Relaxed structures from a DFT study of Mn at the (11-23)[1-100] symmetric tilt grain boundary in hcp Ru

They can include metastable forms and reference structures, such as a clean host or a free molecule. Learned potentials proposed many of the starting structures, and made any amorphous part.

A bicrystal and its third vector (MnRu155, net moment 3.2 μB), relaxed in r2SCAN:
156
Lattice="7.0255 -5.8839 0.008 7.0255 5.8839 0.008 0.0298 0 26.0433" pbc="T T T"
Ru 9.366 -3.167 0.009
Ru 1.207 0.242 0.577
Ru 5.892 0.243 0.579
Ru 10.574 0.243 0.577
Ru 6.915 -2.149 1.218
Ru 4.571 3.735 1.21
Ru 9.256 3.735 1.21
Ru 6.075 -4.636 1.681
Ru 3.733 1.249 1.689
Ru 8.417 1.248 1.688
Ru 4.516 -1.294 2.021
Ru 9.201 -1.295 2.04
Ru 6.859 4.589 2.03
Ru 8.397 -3.76 2.568
Ru 6.055 2.124 2.559
Ru 10.739 2.124 2.561
Ru 2.164 -0.335 3.073
Ru 6.848 -0.335 3.092
Ru 11.532 -0.336 3.091
Ru 6.062 -2.787 3.604
Ru 3.72 3.097 3.598
Ru 8.404 3.097 3.598
Ru 6.857 -5.281 4.091
Ru 4.517 0.606 4.079
Ru 9.2 0.605 4.081
Ru 3.723 -1.875 4.534
Ru 6.065 4.008 4.541
Ru 8.406 -1.877 4.554
Ru 2.162 1.541 5.035
Ru 6.846 1.541 5.032
Ru 11.529 1.541 5.033
Ru 1.385 -0.928 5.523
Ru 6.069 -0.928 5.538
Ru 10.754 -0.931 5.542
Ru 6.854 -3.406 6.026
Ru 4.512 2.481 6.021
Ru 9.194 2.478 6.02
Ru 3.722 0.001 6.509
Ru 8.404 -0.004 6.513
Ru 13.091 0 6.51
Ru 4.51 -2.484 6.991
Ru 9.196 -2.482 7.016
Ru 6.853 3.396 7.002
Ru 1.387 0.928 7.491
Ru 6.068 0.925 7.492
Ru 10.751 0.925 7.487
Ru 2.162 -1.541 7.977
Ru 6.848 -1.54 7.994
Ru 11.528 -1.543 7.994
Ru 6.062 -4.009 8.458
Ru 3.725 1.867 8.488
Ru 8.406 1.873 8.481
Ru 4.516 -0.61 8.931
Ru 6.862 5.281 8.945
Ru 9.195 -0.61 8.951
Ru 3.718 -3.094 9.407
Ru 8.4 -3.097 9.442
Ru 6.063 2.789 9.422
Ru 2.166 0.33 9.94
Ru 6.838 0.327 9.94
Ru 11.534 0.326 9.934
Ru 6.053 -2.126 10.478
Ru 10.732 -2.128 10.477
Ru 8.406 3.751 10.461
Ru 6.847 -4.627 10.953
Ru 4.52 1.303 10.986
Ru 9.215 1.294 10.993
Ru 3.737 -1.248 11.324
Ru 8.389 -1.238 11.349
Ru 6.07 4.631 11.335
Ru 4.551 -3.749 11.805
Ru 9.258 -3.74 11.848
Ru 6.924 2.152 11.809
Ru 10.597 -0.263 12.444
Ru 1.224 -0.245 12.429
Ru 5.921 -0.24 12.419
Mn 7.053 -2.823 13.03
Ru 4.733 3.16 13.038
Ru 9.373 3.16 13.007
Ru 3.509 -0.262 13.6
Ru 8.185 -0.24 13.641
Ru 12.883 -0.244 13.614
Ru 4.848 -3.739 14.196
Ru 9.555 -3.749 14.239
Ru 7.181 2.152 14.235
Ru 5.717 -1.238 14.711
Ru 10.369 -1.247 14.72
Ru 8.036 4.632 14.709
Ru 7.26 -4.626 15.107
Ru 4.891 1.295 15.051
Ru 9.586 1.304 15.058
Ru 3.374 -2.127 15.567
Ru 8.053 -2.125 15.582
Ru 5.7 3.752 15.583
Ru 2.573 0.327 16.109
Ru 7.269 0.328 16.104
Ru 11.94 0.331 16.104
Ru 5.707 -3.096 16.602
Ru 3.363 2.791 16.629
Ru 8.044 2.79 16.622
Ru 4.912 -0.61 17.094
Ru 9.591 -0.609 17.114
Ru 7.245 5.282 17.099
Ru 8.045 -4.009 17.586
Ru 5.701 1.874 17.563
Ru 10.382 1.867 17.556
Ru 2.579 -1.542 18.05
Ru 7.259 -1.539 18.066
Ru 11.945 -1.54 18.067
Ru 3.356 0.926 18.557
Ru 8.039 0.926 18.552
Ru 12.72 0.929 18.553
Ru 4.912 -2.481 19.028
Ru 7.255 3.397 19.042
Ru 9.597 -2.483 19.053
Ru 1.017 0.001 19.534
Ru 5.703 -0.004 19.531
Ru 10.385 0.002 19.535
Ru 7.254 -3.405 20.035
Ru 4.914 2.479 20.024
Ru 9.595 2.481 20.023
Ru 3.354 -0.93 20.503
Ru 8.039 -0.928 20.522
Ru 12.723 -0.927 20.521
Ru 2.579 1.542 21.012
Ru 7.262 1.542 21.012
Ru 11.946 1.542 21.009
Ru 5.702 -1.877 21.506
Ru 10.385 -1.874 21.51
Ru 8.044 4.009 21.503
Ru 7.251 -5.28 21.969
Ru 4.908 0.606 21.964
Ru 9.592 0.606 21.965
Ru 3.363 -2.787 22.438
Ru 5.704 3.097 22.446
Ru 8.047 -2.786 22.456
Ru 2.577 -0.335 22.953
Ru 7.26 -0.334 22.968
Ru 11.944 -0.334 22.971
Ru 5.711 -3.759 23.476
Ru 3.37 2.124 23.483
Ru 8.053 2.125 23.485
Ru 4.908 -1.295 24.003
Ru 9.593 -1.293 24.023
Ru 7.25 4.589 24.014
Ru 8.034 -4.635 24.363
Ru 5.692 1.249 24.356
Ru 10.375 1.25 24.355
Ru 7.194 -2.148 24.842
Ru 4.853 3.735 24.834
Ru 9.537 3.736 24.834
Ru 3.535 0.243 25.467
Ru 8.217 0.243 25.465
Ru 12.902 0.243 25.467
Ru 4.713 -3.167 26.035
Ru 7.054 2.72 26.044
